Relaxed surfaces of DyBCu2S4 (P3121)

Miller indices refer to the conventional cell with roughly a = 5.7 Å, c = 14.0 Å. A slab's termination, or an adsorbate's site, needn't be the most stable one. Unless it was free, the lattice is the bulk crystal's, which may come from another functional.

A (10-12) slab (9 B, 18 Cu, 9 Dy and 36 S atoms), relaxed in r2SCAN:
72
Lattice="5.7219 0 0 0 17.3713 0 0 0 27.0418" pbc="T T F"
S 3.875 11.706 7.806
S 3.578 0.292 7.945
S 1.474 9.592 7.935
S 4.21 6.558 8.2
Cu 2.847 4.963 8.321
B 2.252 11.188 8.391
S 5.382 15.076 8.505
Cu 5.187 10.062 8.726
Dy 4.611 2.532 8.943
Cu 1.787 1.009 8.979
S 1.678 3.305 9.062
B 4.459 16.53 9.247
S 1.384 12.317 9.588
Dy 2.562 7.932 9.818
Cu 1.377 14.624 9.935
Dy 4.251 13.189 10.084
S 0.028 0.376 10.16
Cu 4.835 5.765 10.217
S 3.187 15.822 10.575
S 4.128 9.963 10.683
B 2.017 3.893 10.932
S 1.279 5.652 11.055
S 3.92 3.844 11.219
Cu 2.06 10.893 11.231
Cu 4.933 1.878 11.703
S 1.029 9.035 12
S 4.215 7.114 12.067
B 4.834 8.939 12.139
S 0.398 14.443 12.125
S 1.234 2.801 12.281
Cu 4.234 15.497 12.636
Dy 1.501 16.989 12.601
Cu 2.056 7.047 12.701
S 2.699 12.365 12.812
S 4.288 0.359 13.2
Dy 5.487 4.984 13.521
B 1.494 13.67 13.521
S 4.288 9.61 13.842
S 2.699 14.975 14.23
Cu 2.056 2.921 14.341
Dy 1.501 10.351 14.441
Cu 4.234 11.843 14.406
S 1.234 7.168 14.761
B 4.834 1.029 14.902
S 0.398 12.897 14.917
S 1.029 0.934 15.042
S 4.215 2.855 14.974
Cu 4.933 8.09 15.339
S 3.92 6.125 15.823
Cu 2.06 16.447 15.811
S 1.279 4.317 15.987
B 2.017 6.076 16.11
S 4.128 0.006 16.359
S 3.187 11.518 16.467
Cu 4.835 4.203 16.825
S 0.028 9.592 16.881
Dy 4.251 14.151 16.958
Cu 1.377 12.715 17.107
Dy 2.562 2.036 17.224
S 1.384 15.023 17.453
B 4.459 10.81 17.795
S 1.678 6.663 17.98
Dy 4.611 7.437 18.099
Cu 1.787 8.96 18.062
Cu 5.187 17.277 18.315
S 5.382 12.264 18.537
Cu 2.847 5.006 18.721
B 2.252 16.152 18.651
S 4.21 3.411 18.842
S 1.474 0.377 19.106
S 3.578 9.677 19.097
S 3.875 15.634 19.236

A (10-12) slab (9 B, 18 Cu, 9 Dy and 36 S atoms), relaxed in r2SCAN:
72
Lattice="5.7219 0 0 0 17.3713 0 0 0 28.0567" pbc="T T F"
S 3.731 5.826 7.912
Cu 4.373 7.832 8.277
S 1.421 3.804 8.487
S 3.739 12.183 8.578
B 2.185 5.425 8.792
S 4.064 0.243 8.861
S 5.528 9.471 9.017
Cu 5.144 4.512 9.175
Dy 4.272 14.889 9.333
Cu 1.893 12.823 9.561
S 1.556 15.056 9.636
B 4.576 10.973 9.8
S 1.441 6.597 10.032
Dy 2.68 2.013 10.273
Cu 1.599 8.857 10.343
S 0.184 12.007 10.746
Cu 4.933 0.119 10.893
Dy 4.386 7.482 11.038
S 4.131 4.309 11.133
S 3.308 10.121 11.094
B 2.01 15.566 11.435
S 1.338 17.352 11.643
Cu 2.106 5.258 11.745
S 3.91 15.515 11.848
Cu 4.938 13.546 12.073
S 1.078 3.388 12.422
S 4.254 1.501 12.572
B 4.898 3.313 12.602
S 0.534 8.815 12.642
S 1.218 14.492 12.812
Dy 1.556 11.498 13.08
Cu 2.102 1.446 13.22
Cu 4.352 9.869 13.171
S 2.799 6.713 13.308
S 4.37 12.075 13.73
B 1.608 8.016 14.028
Dy 5.546 16.701 14.028
S 4.37 3.956 14.327
S 2.799 9.318 14.749
Cu 2.102 14.585 14.837
Cu 4.352 6.162 14.886
Dy 1.556 4.533 14.977
S 1.218 1.539 15.244
S 0.534 7.217 15.415
B 4.898 12.718 15.454
S 4.254 14.53 15.485
S 1.078 12.644 15.635
Cu 4.938 2.486 15.983
S 3.91 0.516 16.209
Cu 2.106 10.773 16.312
S 1.338 16.051 16.413
B 2.01 0.465 16.622
S 4.131 11.722 16.923
S 3.308 5.911 16.962
Dy 4.386 8.549 17.019
Cu 4.933 15.912 17.163
S 0.184 4.024 17.31
Cu 1.599 7.174 17.714
Dy 2.68 14.018 17.784
S 1.441 9.434 18.024
B 4.576 5.059 18.257
S 1.556 0.975 18.42
Cu 1.893 3.209 18.496
Dy 4.272 1.142 18.723
Cu 5.144 11.519 18.882
S 5.528 6.56 19.039
S 4.064 15.788 19.196
B 2.185 10.607 19.265
S 3.739 3.848 19.478
S 1.421 12.227 19.57
Cu 4.373 8.2 19.779
S 3.731 10.205 20.144

A (10-14) slab (12 B, 24 Cu, 12 Dy and 48 S atoms), relaxed in r2SCAN:
96
Lattice="5.7219 0 0 0 24.4219 0 0 0 27.6198" pbc="T T F"
S 4.767 13.87 7.927
S 2.474 16.672 8.103
S 4.6 5.097 8.17
S 0.754 19.369 8.412
S 1.551 7.815 8.655
S 3.732 10.013 9.237
Cu 4.32 12.161 9.245
Dy 1.264 14.524 9.188
Cu 4.221 15.673 9.192
Cu 5.399 6.823 9.316
B 1.595 17.844 9.273
S 4.031 1.348 9.574
Cu 4.932 3.465 9.639
B 2.147 9.221 9.645
Cu 4.658 19.629 9.594
Dy 2.658 5.589 9.785
B 2.317 1.349 10.073
Dy 1.745 21.172 10.122
Cu 5.02 23.895 10.065
S 1.39 2.906 10.276
S 0.27 16.793 10.306
S 2.899 18.69 10.528
S 4.562 21.759 10.485
S 1.466 24.201 10.508
S 5.513 12.705 11.148
S 1.291 9.698 11.208
S 4.216 7.261 11.319
S 3.305 14.971 11.306
S 4.259 4.086 11.764
Dy 4.226 10.247 11.941
Cu 1.378 15.741 12.099
Cu 2.117 7.845 12.219
Dy 5.486 1.656 12.287
Cu 2.117 3.808 12.316
S 1.077 5.868 12.306
B 4.381 13.712 12.318
B 4.876 5.808 12.403
Cu 1.399 11.671 12.362
B 4.926 21.804 12.417
Cu 2.132 19.557 12.494
Dy 4.348 17.161 12.583
Cu 2.095 23.622 12.591
S 1.085 21.556 12.732
S 4.313 23.519 12.997
S 3.22 12.548 13.301
S 5.607 14.682 13.439
S 1.459 17.628 13.393
S 4.074 20.402 13.407
S 1.213 3.066 14.213
S 4.32 5.841 14.227
S 2.746 8.787 14.181
S 0.359 10.921 14.318
S 1.452 24.372 14.622
S 3.946 1.912 14.887
Dy 1.487 6.308 15.037
Cu 4.956 24.269 15.029
Cu 4.993 3.912 15.126
B 2.065 1.665 15.203
B 2.015 17.661 15.217
B 1.52 9.756 15.302
Cu 4.26 11.798 15.258
S 3.938 17.6 15.314
Cu 4.978 19.66 15.304
Dy 2.625 21.813 15.333
Cu 4.978 15.624 15.4
Cu 4.239 7.728 15.521
Dy 1.365 13.222 15.678
S 1.398 19.383 15.856
S 0.444 8.498 16.314
S 1.355 16.208 16.301
S 4.152 13.771 16.412
S 2.652 10.764 16.471
S 1.701 1.709 17.135
S 0.038 4.779 17.092
S 4.327 23.689 17.112
S 3.131 6.676 17.314
S 4.251 20.563 17.344
Dy 4.606 2.296 17.497
B 5.178 22.12 17.547
Cu 2.159 23.995 17.555
Dy 5.519 17.88 17.835
Cu 1.797 3.839 18.025
B 5.008 14.247 17.975
Cu 2.071 20.004 17.981
S 1.17 22.121 18.046
B 4.456 5.624 18.347
Cu 2.538 16.645 18.303
Cu 1.36 7.796 18.428
Dy 4.125 8.945 18.431
Cu 1.46 11.308 18.374
S 0.871 13.455 18.382
S 4.412 15.653 18.965
S 3.615 4.1 19.208
S 5.335 6.797 19.517
S 1.739 18.372 19.45
S 1.906 9.598 19.693

A (10-11) slab (9 B, 18 Cu, 9 Dy and 36 S atoms), relaxed in r2SCAN with the first 27 atoms held:
72
Lattice="5.7219 0 0 2.861 15.1029 0 0 0 29.1177" pbc="T T F"
S 4.353 2.89 11.941
Cu 4.432 0.638 12.086
Cu 2.082 5.58 12.351
S 5.728 12.649 12.832
S 3.92 9.15 12.871
S 4.224 5.713 13.001
B 2.013 9.123 13.084
B 4.558 14.097 13.256
B 4.874 3.969 13.428
S 7.085 7.379 13.511
S 1.059 3.941 13.641
S 2.867 0.443 13.68
Cu 4.943 7.511 14.161
Cu 7.293 12.454 14.426
S 7.214 10.202 14.571
Cu 2.069 2.286 14.711
S 3.422 13.631 14.731
Dy 4.407 10.973 15.005
S 4.102 3.351 15.073
Dy 2.631 5.733 15.596
S 4.102 8.115 16.12
Dy 4.407 0.493 16.188
Cu 2.069 9.18 16.482
S 6.283 12.937 16.462
S 1.492 1.264 16.622
Cu 4.432 14.115 16.767
Cu 4.943 3.954 17.032
Cu 4.843 6.904 8.221
S 6.641 10.839 8.211
S 8.339 14.101 8.173
S 7.027 7.164 8.446
S 3.711 5.081 8.514
S 5.937 2.004 8.946
B 4.932 0.504 8.98
S 4.171 8.877 9.017
B 5.055 10.476 8.958
B 2.135 5.688 9.101
Cu 1.995 9.147 9.352
Cu 4.442 14.038 9.6
Cu 4.88 3.781 9.914
S 4.221 11.805 9.917
S 3.339 0.317 9.957
Dy 7.154 12.656 10.184
S 1.203 4.864 10.45
Dy 5.593 7.382 10.979
Dy 1.515 2.12 11.395
S 6.965 9.734 11.437
Cu 4.931 10.823 11.837
S 3.438 14.566 11.758
S 2.912 11.049 17.505
S 6.834 7.481 17.56
S 1.383 4.074 17.71
B 4.925 7.522 17.765
B 7.417 12.493 17.908
B 1.95 2.272 18.178
S 4.168 5.792 18.196
S 2.758 14.018 18.311
S 3.877 2.226 18.36
Cu 2.027 5.974 19.105
Cu 4.401 10.901 19.201
S 4.568 8.608 19.36
S 6.302 11.975 19.391
Dy 1.862 9.59 19.545
Cu 4.806 0.62 19.732
Dy 5.584 3.965 19.846
S 1.228 1.663 19.888
Dy 4.551 13.834 20.443
Cu 5.726 7.238 20.566
S 1.28 5.699 21.243
Cu 7.582 12.867 21.245
S 3.442 11.357 21.252
S 6.719 14.826 21.589

A (10-10) slab (9 B, 18 Cu, 9 Dy and 36 S atoms), relaxed in r2SCAN with the first 24 atoms held:
72
Lattice="5.7219 0 0 0 14.2668 0 0 0 29.2416" pbc="T T F"
S 3.92 11.845 12.625
B 2.013 11.889 12.835
S 3.422 2.422 12.913
Cu 1.571 1.209 13.011
Cu 2.082 8.302 13.306
Dy 1.546 4.756 13.644
S 4.353 5.626 13.801
S 1.363 10.382 13.811
S 4.224 8.641 13.876
S 1.492 13.396 13.886
Dy 4.407 0 14.043
Cu 4.943 10.72 14.382
Cu 4.432 3.546 14.677
S 0.561 2.334 14.775
B 4.874 7.133 14.852
S 1.059 7.177 15.062
S 4.102 11.933 16.034
Cu 2.069 13.058 16.026
S 2.867 3.885 16.247
B 1.697 2.378 16.321
Dy 2.631 9.511 16.321
S 2.867 0.871 16.396
Cu 2.069 5.965 16.616
S 4.102 7.09 16.609
S 0.992 12.161 7.7
S 0.692 2.373 7.762
Cu 4.651 1.28 8.305
B 5.083 11.992 8.415
S 1.594 5.57 8.648
Cu 5.023 8.452 8.761
S 4.094 13.506 8.825
Dy 4.751 4.483 8.902
S 4.242 10.485 8.966
S 1.428 8.628 9.159
Dy 1.428 0.095 9.254
Cu 2.076 10.806 9.293
Cu 1.587 3.521 9.608
S 3.359 2.275 9.863
S 4.003 6.938 9.93
B 2.075 6.982 9.86
Cu 4.875 13.03 10.978
S 1.227 11.947 11.07
S 0.041 3.83 11.29
B 4.541 2.358 11.382
Dy 5.652 9.479 11.405
S 5.661 0.828 11.505
Cu 5.031 6.01 11.683
S 1.421 6.875 11.699
S 1.072 11.83 17.593
B 4.885 11.891 17.779
S 0.598 2.43 17.907
Cu 4.449 1.179 17.994
Cu 4.949 8.263 18.225
Dy 4.331 4.743 18.545
S 1.382 8.621 18.742
S 4.141 10.359 18.655
S 1.472 5.581 18.8
S 4.409 13.355 18.911
Dy 1.684 0.057 18.96
Cu 2.039 10.819 19.455
Cu 1.584 3.546 19.803
S 3.574 2.328 19.878
B 1.936 7.13 19.867
S 3.873 7.163 20.012
Dy 5.581 9.357 20.828
Cu 5.577 12.96 20.79
B 5.14 2.281 20.926
Cu 5.13 5.816 21.195
S 0.428 0.816 21.332
S 1.259 11.431 21.473
S 0.132 3.809 21.581
S 1.222 7.225 21.625
